Relaxed structures from a DFT study of N on C's site at the 30° Shockley partial in C (Fd-3m)

They can include metastable forms and reference structures, such as a clean host or a free molecule. Learned potentials proposed many of the starting structures, and made any amorphous part.

The defect in the dipole's cell (C575N, net moment 1 μB), relaxed in r2SCAN:
576
Lattice="13.4648 -12.3769 0.6472 12.7765 12.3769 -0.4994 0 0 10.0687" pbc="T T T"
C 7.857 5.921 -0.175
C 10.813 3.853 -0.056
C 16.622 4.381 -0.075
C 12.256 5.91 -0.053
C 16.611 5.912 -0.085
C 9.328 6.433 -0.109
C 18.056 6.43 -0.127
C 9.34 7.987 -0.091
C 9.403 1.784 -0.023
C 13.778 1.8 0.013
C 10.849 2.311 -0.016
C 15.214 2.32 -0.01
C 15.182 3.86 -0.043
C 12.268 4.369 -0.043
C 13.711 6.422 -0.048
C 13.718 7.962 -0.034
C 10.815 8.49 -0.041
C 15.169 8.471 -0.043
C 10.852 10.033 0.009
C 15.192 10.01 -0.006
C 12.326 10.547 0.034
C 8.117 -0.292 0.134
C 12.401 -0.261 0.087
C 9.509 0.238 0.077
C 13.835 0.257 0.068
C 8.143 -1.854 0.206
C 18.384 -4.356 0.308
C 6.737 -3.942 0.312
C 6.735 -2.455 0.303
C 5.28 -4.43 0.375
C 19.858 -3.827 0.378
C 19.862 -2.251 0.357
C 3.85 -1.86 0.469
C 21.376 -1.766 0.593
C 3.884 -0.281 0.561
C 2.502 0.251 0.625
C 2.628 1.816 0.743
C 25.872 -0.263 0.767
C 21.517 -0.205 0.82
C 24.449 0.267 0.802
C 4.129 2.318 0.805
C 4.161 3.865 0.865
C 21.67 2.377 0.978
C 21.679 3.905 1.003
C 5.644 4.36 0.978
C 7.121 6.449 1.046
N 20.244 0.431 1.056
C 20.243 1.873 1.061
C 8.607 3.845 1.14
C 18.792 4.402 1.112
C 18.785 5.926 1.109
C 6.026 -0.436 1.202
C 7.183 1.746 1.156
C 8.639 2.296 1.188
C 17.384 2.336 1.204
C 13.004 3.855 1.225
C 17.356 3.873 1.173
C 10.07 4.367 1.18
C 14.451 4.37 1.215
C 10.062 5.916 1.169
C 14.438 5.908 1.206
C 11.526 6.426 1.2
C 15.886 6.421 1.186
C 11.537 7.971 1.218
C 15.889 7.954 1.195
C 13 8.481 1.235
C 14.586 -0.256 1.337
C 18.961 -0.192 1.285
C 11.661 0.252 1.335
C 16.021 0.268 1.309
C 11.595 1.796 1.268
C 15.956 1.81 1.251
C 13.039 2.313 1.259
C 13.033 10.024 1.278
C 14.491 10.538 1.28
C 11.744 -10.543 1.385
C 13.204 -10.028 1.387
C 13.238 -8.484 1.43
C 14.702 -7.973 1.447
C 13.237 -3.858 1.442
C 13.204 -2.317 1.409
C 10.289 -1.815 1.419
C 14.648 -1.798 1.401
C 10.229 -0.271 1.361
C 7.347 0.203 1.352
C 10.349 -7.963 1.469
C 10.353 -6.429 1.48
C 14.714 -6.428 1.466
C 11.801 -5.914 1.46
C 16.18 -5.915 1.497
C 11.79 -4.375 1.452
C 16.173 -4.365 1.487
C 8.887 -3.883 1.496
C 17.64 -3.84 1.526
C 8.862 -2.345 1.465
C 17.612 -2.285 1.477
C 19.084 -1.735 1.51
C 19.119 -6.449 1.621
C 7.457 -5.939 1.56
C 7.451 -4.418 1.556
C 6.009 -1.909 1.551
C 20.595 -4.36 1.688
C 4.557 -3.917 1.657
C 4.572 -2.393 1.672
C 22.076 -3.862 1.799
C 4.737 0.214 1.794
C 22.105 -2.312 1.859
C 23.604 -1.815 1.923
C 1.781 -0.271 1.864
C 0.361 0.259 1.9
C 23.709 -0.252 2.045
C 22.304 0.286 2.096
C 4.864 1.766 2.06
C 22.37 1.848 2.196
C 6.386 2.248 2.304
C 6.385 3.825 2.287
C 19.516 3.904 2.349
C 20.96 4.413 2.29
C 7.856 5.922 2.342
C 19.524 2.39 2.36
C 7.858 4.357 2.358
C 16.626 4.379 2.441
C 16.613 5.912 2.431
C 9.327 6.434 2.408
C 18.059 6.429 2.388
C 9.338 7.989 2.427
C 18.188 0.295 2.539
C 9.394 1.782 2.497
C 13.782 1.8 2.529
C 18.115 1.836 2.463
C 10.846 2.309 2.502
C 15.219 2.319 2.506
C 10.812 3.852 2.461
C 15.185 3.859 2.473
C 12.267 4.368 2.473
C 12.256 5.91 2.464
C 13.712 6.423 2.468
C 13.72 7.963 2.482
C 10.813 8.49 2.477
C 15.175 8.473 2.473
C 10.849 10.034 2.528
C 15.205 10.015 2.508
C 13.91 -10.55 2.631
C 12.409 -0.261 2.602
C 16.765 -0.242 2.585
C 9.47 0.24 2.607
C 13.843 0.257 2.582
C 12.322 10.547 2.552
C 11.038 -10.019 2.671
C 15.385 -10.035 2.656
C 11.066 -8.479 2.708
C 15.423 -8.491 2.706
C 12.519 -7.967 2.699
C 12.528 -6.427 2.714
C 13.984 -5.913 2.719
C 9.618 -4.388 2.742
C 13.973 -4.371 2.71
C 11.058 -3.865 2.71
C 15.429 -3.854 2.723
C 11.027 -2.325 2.678
C 15.396 -2.311 2.683
C 8.12 -1.835 2.728
C 12.464 -1.804 2.655
C 16.848 -1.783 2.69
C 8.025 -0.301 2.662
C 16.899 -7.987 2.756
C 8.184 -6.443 2.793
C 16.912 -6.434 2.775
C 9.628 -5.921 2.752
C 18.383 -5.922 2.842
C 18.383 -4.357 2.826
C 6.717 -3.9 2.833
C 6.702 -2.354 2.824
C 5.278 -4.421 2.892
C 19.857 -3.827 2.897
C 19.862 -2.254 2.882
C 3.885 -1.859 2.983
C 21.383 -1.773 3.113
C 3.989 -0.301 3.065
C 2.549 0.246 3.123
C 25.862 -0.262 3.288
C 21.528 -0.223 3.325
C 24.439 0.268 3.326
C 2.639 1.811 3.254
C 4.134 2.31 3.317
C 4.164 3.862 3.379
C 21.671 2.389 3.502
C 21.683 3.909 3.523
C 5.645 4.359 3.494
C 20.249 0.426 3.606
C 20.248 1.889 3.596
C 18.791 4.402 3.634
C 18.785 5.925 3.626
C 7.121 6.449 3.563
C 7.161 1.739 3.683
C 8.632 2.29 3.707
C 17.381 2.337 3.727
C 8.604 3.842 3.658
C 13.005 3.854 3.741
C 17.354 3.874 3.692
C 10.069 4.365 3.696
C 14.451 4.37 3.731
C 10.061 5.914 3.685
C 14.438 5.907 3.722
C 11.526 6.425 3.716
C 15.885 6.42 3.702
C 11.538 7.97 3.734
C 15.887 7.952 3.713
C 18.955 -0.212 3.843
C 11.664 0.252 3.843
C 16.016 0.267 3.831
C 11.597 1.796 3.782
C 15.954 1.81 3.771
C 13.039 2.313 3.775
C 13.001 8.48 3.751
C 13.035 10.023 3.791
C 14.494 10.538 3.792
C 11.741 -10.542 3.905
C 13.201 -10.027 3.906
C 13.237 -8.484 3.948
C 13.203 -2.317 3.926
C 10.291 -1.815 3.93
C 14.647 -1.799 3.918
C 10.236 -0.27 3.868
C 14.583 -0.256 3.855
C 7.271 0.202 3.936
C 10.35 -7.96 3.987
C 14.701 -7.973 3.964
C 10.354 -6.428 3.997
C 14.713 -6.428 3.983
C 11.801 -5.913 3.978
C 16.178 -5.916 4.015
C 11.79 -4.375 3.969
C 16.171 -4.368 4.004
C 8.888 -3.883 4.007
C 13.236 -3.858 3.959
C 17.635 -3.845 4.044
C 8.864 -2.345 3.976
C 17.608 -2.295 3.998
C 19.074 -1.749 4.036
C 19.119 -6.45 4.137
C 7.457 -5.94 4.068
C 7.452 -4.419 4.062
C 20.594 -4.36 4.207
C 4.553 -3.92 4.179
C 4.562 -2.4 4.208
C 5.983 -1.906 4.16
C 22.075 -3.862 4.32
C 22.103 -2.31 4.381
C 23.6 -1.814 4.444
C 1.792 -0.271 4.369
C 4.658 0.22 4.378
C 0.372 0.259 4.405
C 5.97 -0.433 4.524
C 23.698 -0.251 4.574
C 22.272 0.296 4.638
C 4.843 1.775 4.588
C 22.361 1.854 4.72
C 6.378 2.26 4.824
C 6.382 3.828 4.805
C 20.959 4.417 4.81
C 19.523 2.379 4.897
C 19.515 3.905 4.876
C 7.858 4.357 4.875
C 7.857 5.921 4.859
C 16.611 5.912 4.947
C 9.328 6.433 4.925
C 18.056 6.43 4.904
C 9.341 7.985 4.943
C 9.403 1.784 5.011
C 13.778 1.8 5.046
C 18.111 1.835 4.984
C 10.849 2.311 5.017
C 15.213 2.32 5.023
C 10.814 3.853 4.978
C 15.182 3.86 4.99
C 12.268 4.368 4.99
C 16.622 4.381 4.958
C 12.256 5.91 4.981
C 13.711 6.422 4.985
C 13.719 7.962 5
C 10.816 8.488 4.993
C 15.17 8.471 4.99
C 10.855 10.031 5.042
C 15.192 10.01 5.027
C 13.915 -10.55 5.144
C 12.401 -0.261 5.119
C 16.756 -0.243 5.107
C 9.509 0.238 5.111
C 13.835 0.257 5.099
C 18.18 0.291 5.069
C 12.329 10.546 5.067
C 11.037 -10.019 5.192
C 15.388 -10.037 5.17
C 11.065 -8.478 5.227
C 15.425 -8.492 5.221
C 12.519 -7.967 5.217
C 12.528 -6.427 5.232
C 13.983 -5.914 5.236
C 13.972 -4.372 5.227
C 11.056 -3.864 5.228
C 15.427 -3.856 5.24
C 11.024 -2.324 5.195
C 15.392 -2.313 5.201
C 8.143 -1.854 5.24
C 12.461 -1.804 5.172
C 16.841 -1.787 5.208
C 8.117 -0.292 5.168
C 16.9 -7.989 5.272
C 8.182 -6.436 5.312
C 16.912 -6.436 5.291
C 9.627 -5.918 5.269
C 9.616 -4.386 5.259
C 18.381 -4.36 5.344
C 6.737 -3.942 5.345
C 6.735 -2.455 5.337
C 18.383 -5.924 5.359
C 5.281 -4.43 5.407
C 19.855 -3.829 5.416
C 19.852 -2.255 5.401
C 3.851 -1.86 5.502
C 21.375 -1.768 5.64
C 3.884 -0.281 5.594
C 2.503 0.251 5.658
C 25.88 -0.263 5.798
C 24.463 0.267 5.834
C 2.628 1.816 5.777
C 4.129 2.318 5.839
C 21.509 -0.215 5.905
C 4.161 3.864 5.899
C 21.668 2.39 6.028
C 21.682 3.913 6.043
C 5.644 4.36 6.013
C 18.784 4.42 6.148
C 18.781 5.936 6.143
C 7.122 6.447 6.08
C 6.026 -0.436 6.236
C 7.183 1.746 6.19
C 20.228 1.912 6.153
C 8.639 2.296 6.222
C 17.372 2.344 6.242
C 8.608 3.844 6.174
C 17.349 3.881 6.208
C 10.071 4.367 6.214
C 14.45 4.371 6.249
C 10.062 5.915 6.203
C 14.438 5.909 6.239
C 11.527 6.426 6.234
C 15.885 6.423 6.219
C 15.889 7.955 6.229
C 16.001 0.267 6.346
C 11.595 1.796 6.301
C 15.946 1.812 6.286
C 13.037 2.314 6.293
C 13.004 3.855 6.259
C 11.538 7.97 6.252
C 13.001 8.48 6.269
C 13.035 10.023 6.312
C 14.492 10.537 6.314
C 11.751 -10.541 6.419
C 13.207 -10.027 6.421
C 13.201 -2.317 6.443
C 14.643 -1.799 6.435
C 10.229 -0.271 6.395
C 14.575 -0.255 6.37
C 18.887 -0.207 6.359
C 7.347 0.203 6.386
C 11.66 0.252 6.368
C 13.24 -8.484 6.464
C 10.351 -7.958 6.505
C 14.702 -7.974 6.481
C 10.354 -6.426 6.515
C 14.713 -6.429 6.5
C 11.802 -5.912 6.495
C 16.177 -5.918 6.532
C 11.79 -4.375 6.486
C 16.169 -4.37 6.522
C 8.887 -3.881 6.53
C 13.236 -3.858 6.476
C 8.862 -2.344 6.499
C 17.599 -2.3 6.516
C 10.289 -1.815 6.452
C 20.212 0.436 6.492
C 7.456 -5.934 6.594
C 7.451 -4.415 6.59
C 17.632 -3.848 6.562
C 6.009 -1.909 6.584
C 19.055 -1.75 6.55
C 19.119 -6.45 6.655
C 20.596 -4.364 6.722
C 4.557 -3.916 6.691
C 4.572 -2.393 6.706
C 22.079 -3.867 6.834
C 4.737 0.214 6.829
C 22.111 -2.321 6.892
C 1.784 -0.271 6.898
C 0.367 0.259 6.934
C 23.614 -1.82 6.955
C 23.741 -0.255 7.073
C 22.358 0.277 7.135
C 4.864 1.766 7.094
C 22.39 1.856 7.229
C 6.386 2.248 7.339
C 6.385 3.825 7.322
C 20.959 4.426 7.325
C 19.504 2.454 7.398
C 19.502 3.941 7.389
C 7.859 4.356 7.392
C 7.857 5.92 7.376
C 9.328 6.433 7.443
C 18.056 6.436 7.424
C 9.394 1.783 7.532
C 18.095 1.851 7.497
C 10.846 2.309 7.536
C 15.212 2.322 7.541
C 10.812 3.852 7.496
C 15.182 3.861 7.508
C 12.267 4.368 7.508
C 16.621 4.384 7.476
C 12.256 5.91 7.498
C 16.611 5.916 7.466
C 13.712 6.423 7.503
C 9.341 7.986 7.461
C 13.721 7.963 7.517
C 10.816 8.488 7.511
C 15.175 8.474 7.508
C 15.205 10.015 7.543
C 12.405 -0.26 7.637
C 16.727 -0.241 7.627
C 9.47 0.24 7.642
C 13.836 0.258 7.617
C 18.121 0.288 7.573
C 13.778 1.801 7.564
C 10.854 10.032 7.561
C 12.326 10.546 7.587
C 13.914 -10.55 7.665
C 11.049 -10.014 7.705
C 15.386 -10.035 7.69
C 11.071 -8.475 7.742
C 15.424 -8.491 7.741
C 12.522 -7.965 7.733
C 12.529 -6.426 7.749
C 13.972 -4.372 7.745
C 11.058 -3.864 7.745
C 11.027 -2.324 7.713
C 15.389 -2.314 7.719
C 12.462 -1.804 7.69
C 16.835 -1.787 7.726
C 8.025 -0.3 7.696
C 16.899 -7.987 7.79
C 8.184 -6.435 7.829
C 16.912 -6.435 7.809
C 9.629 -5.917 7.786
C 13.983 -5.913 7.753
C 9.618 -4.386 7.777
C 15.426 -3.856 7.758
C 8.12 -1.835 7.762
C 18.383 -5.923 7.876
C 5.277 -4.418 7.927
C 18.382 -4.36 7.86
C 6.717 -3.898 7.868
C 19.858 -3.831 7.93
C 6.702 -2.353 7.859
C 19.861 -2.262 7.91
C 3.885 -1.859 8.017
C 21.398 -1.778 8.141
C 3.989 -0.301 8.1
C 2.55 0.246 8.159
C 20.268 0.433 8.215
C 25.871 -0.263 8.323
C 21.586 -0.223 8.348
C 2.639 1.811 8.289
C 24.456 0.267 8.358
C 4.134 2.31 8.352
C 4.164 3.862 8.413
C 21.68 2.397 8.521
C 5.645 4.359 8.529
C 20.256 1.907 8.571
C 21.687 3.916 8.553
C 7.122 6.448 8.598
C 7.161 1.739 8.717
C 8.632 2.29 8.742
C 8.604 3.841 8.692
C 17.35 3.881 8.727
C 10.069 4.365 8.731
C 18.785 4.419 8.669
C 10.061 5.914 8.72
C 18.781 5.935 8.664
C 15.884 6.422 8.738
C 15.887 7.953 8.748
C 18.964 -0.203 8.799
C 11.596 1.796 8.818
C 15.947 1.812 8.806
C 13.038 2.314 8.81
C 17.373 2.343 8.759
C 13.004 3.855 8.777
C 14.45 4.371 8.767
C 14.437 5.908 8.757
C 11.526 6.425 8.751
C 11.538 7.97 8.769
C 13.001 8.48 8.786
C 13.036 10.023 8.827
C 14.494 10.537 8.828
C 11.749 -10.541 8.938
C 13.206 -10.026 8.94
C 10.236 -0.27 8.903
C 14.575 -0.255 8.893
C 11.663 0.252 8.878
C 16.001 0.267 8.868
C 13.239 -8.483 8.982
C 10.353 -7.956 9.02
C 14.702 -7.972 8.999
C 10.356 -6.425 9.032
C 14.714 -6.428 9.018
C 11.802 -5.911 9.012
C 16.179 -5.916 9.049
C 11.79 -4.374 9.004
C 16.171 -4.367 9.039
C 8.888 -3.882 9.042
C 13.236 -3.858 8.994
C 8.864 -2.345 9.011
C 13.202 -2.317 8.961
C 17.608 -2.292 9.029
C 10.291 -1.815 8.965
C 14.644 -1.799 8.954
C 7.271 0.202 8.971
C 7.457 -5.935 9.103
C 7.452 -4.416 9.097
C 17.637 -3.843 9.078
C 19.079 -1.74 9.052
C 19.119 -6.45 9.172
C 20.596 -4.362 9.24
C 4.553 -3.919 9.215
C 4.562 -2.4 9.243
C 5.983 -1.906 9.196
C 22.077 -3.864 9.353
C 22.108 -2.313 9.41
C 1.792 -0.272 9.406
C 4.658 0.22 9.413
C 0.372 0.259 9.442
C 23.605 -1.816 9.475
C 5.97 -0.433 9.56
C 23.703 -0.252 9.599
C 22.281 0.29 9.642
C 4.843 1.775 9.623
C 22.366 1.852 9.74
C 6.382 3.828 9.84
C 20.961 4.416 9.839
C 6.378 2.26 9.859
C 19.533 2.372 9.893
C 19.519 3.902 9.895
C 7.858 4.357 9.91
C 18.118 1.835 10.004
C 16.767 -0.241 10.128
C 18.2 0.296 10.068
C 13.915 -10.55 10.18
C 11.039 -10.019 10.221
C 15.388 -10.036 10.205
C 11.024 -2.324 10.231
C 15.396 -2.311 10.235
C 12.461 -1.804 10.208
C 16.848 -1.782 10.239
C 11.066 -8.478 10.259
C 15.425 -8.492 10.256
C 12.52 -7.967 10.251
C 16.9 -7.988 10.306
C 8.182 -6.436 10.345
C 12.528 -6.426 10.266
C 16.913 -6.434 10.326
C 9.627 -5.918 10.303
C 13.984 -5.913 10.271
C 9.616 -4.386 10.294
C 13.974 -4.371 10.262
C 11.056 -3.864 10.262
C 15.429 -3.854 10.274
C 18.384 -5.922 10.393
